Relaxed structures: In0.5Ga0.5As/In0.8125Ga0.1875As0.1875P0.8125 on In0.375Ga0.625As(001)

Each layer is strained to the substrate's lattice, and an alloy is one quasirandom cell.

Bulk In0.8125Ga0.1875As0.1875P0.8125, strained in its (001) plane (In0.8125Ga0.1875As0.1875P0.8125), relaxed in r2SCAN+rVV10:
{"group": "Pm", "cell": {"a": 8.222, "b": 8.222, "c": 11.729, "beta": 90.0}, "sites": [["As", "1a", 0.2616, 0, 0.6798], ["As", "1a", 0.263, 0, 0.1818], ["As", "1b", 0.2504, 0.5, 0.1896], ["Ga", "1a", 0.5059, 0, 0.0603], ["Ga", "1a", 0.506, 0, 0.5611], ["Ga", "1b", 0.5011, 0.5, 0.5648], ["In", "1a", 0.9939, 0, 0.5601], ["In", "1a", 0.9948, 0, 0.0588], ["In", "1b", 0.5055, 0.5, 0.0607], ["In", "1b", 0.9937, 0.5, 0.0596], ["In", "1b", 0.9991, 0.5, 0.5637], ["In", "2c", 0.257, 0.2526, 0.8132], ["In", "2c", 0.2571, 0.2472, 0.3212], ["In", "2c", 0.7428, 0.2482, 0.3138], ["In", "2c", 0.743, 0.2481, 0.8083], ["P", "1a", 0.737, 0, 0.1822], ["P", "1a", 0.7377, 0, 0.68], ["P", "1b", 0.2635, 0.5, 0.6822], ["P", "1b", 0.7365, 0.5, 0.6823], ["P", "1b", 0.7488, 0.5, 0.19], ["P", "2c", 0.5029, 0.2383, 0.9442], ["P", "2c", 0.5032, 0.2507, 0.4532], ["P", "2c", 0.9971, 0.25, 0.4363], ["P", "2c", 0.9976, 0.2508, 0.9314]]}

A superlattice of the two layers (29 As, 16 Ga, 32 In and 19 P atoms), relaxed in r2SCAN:
96
Lattice="8.2222 0 0 0 8.2222 0 0 0 35.3536" pbc="T T T"
Ga 4.136 4.124 0.706
Ga 8.188 4.129 0.668
Ga 4.142 8.201 0.738
In 8.189 8.208 0.778
As 2.045 4.113 2.009
As 6.168 4.186 2.114
As 2.173 0.002 2.161
As 6.045 8.135 2.265
Ga 6.124 6.115 3.642
In 2.101 2.107 3.674
In 6.131 2.097 3.695
In 2.089 6.119 3.671
As 8.105 6.159 5.07
As 0.01 2.049 5.207
As 4.222 6.055 5.193
As 4.11 2.166 5.33
In 8.187 4.149 6.724
Ga 4.154 4.154 6.732
In 4.147 8.182 6.732
In 8.177 8.172 6.729
As 2.162 4.22 8.144
As 6.064 4.116 8.261
As 2.05 8.11 8.27
As 6.163 0.005 8.386
In 2.089 2.095 9.674
Ga 6.125 2.102 9.697
Ga 2.095 6.12 9.671
Ga 6.134 6.13 9.684
As 0.005 6.046 10.992
As 8.118 2.185 11.103
As 4.114 6.158 11.104
As 4.21 2.061 11.215
Ga 4.137 4.147 12.543
Ga 4.15 8.184 12.527
In 8.193 8.191 12.479
Ga 8.184 4.157 12.551
As 2.146 0.002 13.901
As 2.062 4.119 13.875
As 6.146 4.227 13.98
As 6.086 8.113 14.01
In 2.098 2.058 15.482
In 6.136 2.059 15.46
In 2.087 6.173 15.489
Ga 6.127 6.173 15.49
As 8.116 6.172 16.912
As 8.217 2.056 16.999
As 4.211 6.252 17.02
As 4.13 1.97 17.105
In 4.162 4.134 18.543
In 8.163 4.136 18.543
Ga 4.181 8.205 18.527
In 8.162 8.202 18.552
As 2.172 8.196 19.948
P 6.05 8.217 19.992
As 2.062 4.13 20.052
P 6.152 4.115 20.072
In 6.105 2.044 21.52
In 6.105 6.177 21.53
In 2.118 2.027 21.57
In 2.117 6.192 21.614
P 8.208 2.053 22.937
P 8.2 6.168 22.956
P 4.129 2.061 23.14
P 4.137 6.16 23.157
Ga 4.161 0.002 24.411
In 8.174 0.005 24.401
In 8.221 4.106 24.439
Ga 4.119 4.108 24.454
As 2.153 0.001 25.8
P 6.064 0.002 25.802
P 2.171 4.11 25.831
P 6.057 4.109 25.826
In 6.106 2.04 27.303
In 6.106 6.182 27.303
In 2.118 2.075 27.361
In 2.117 6.147 27.36
P 8.203 2.062 28.732
P 8.204 6.159 28.737
P 4.136 1.954 28.902
P 4.134 6.266 28.906
In 8.187 0.003 30.221
In 8.172 4.108 30.232
Ga 4.16 0.002 30.275
In 4.156 4.107 30.262
As 2.143 0.012 31.691
P 6.083 0.003 31.678
As 2.053 4.096 31.76
P 6.165 4.108 31.764
In 6.135 2.041 33.219
In 6.134 6.181 33.208
In 2.085 2.042 33.337
In 2.083 6.178 33.289
P 8.18 2.123 34.731
P 8.197 6.103 34.694
P 4.154 2.041 34.823
P 4.133 6.174 34.787
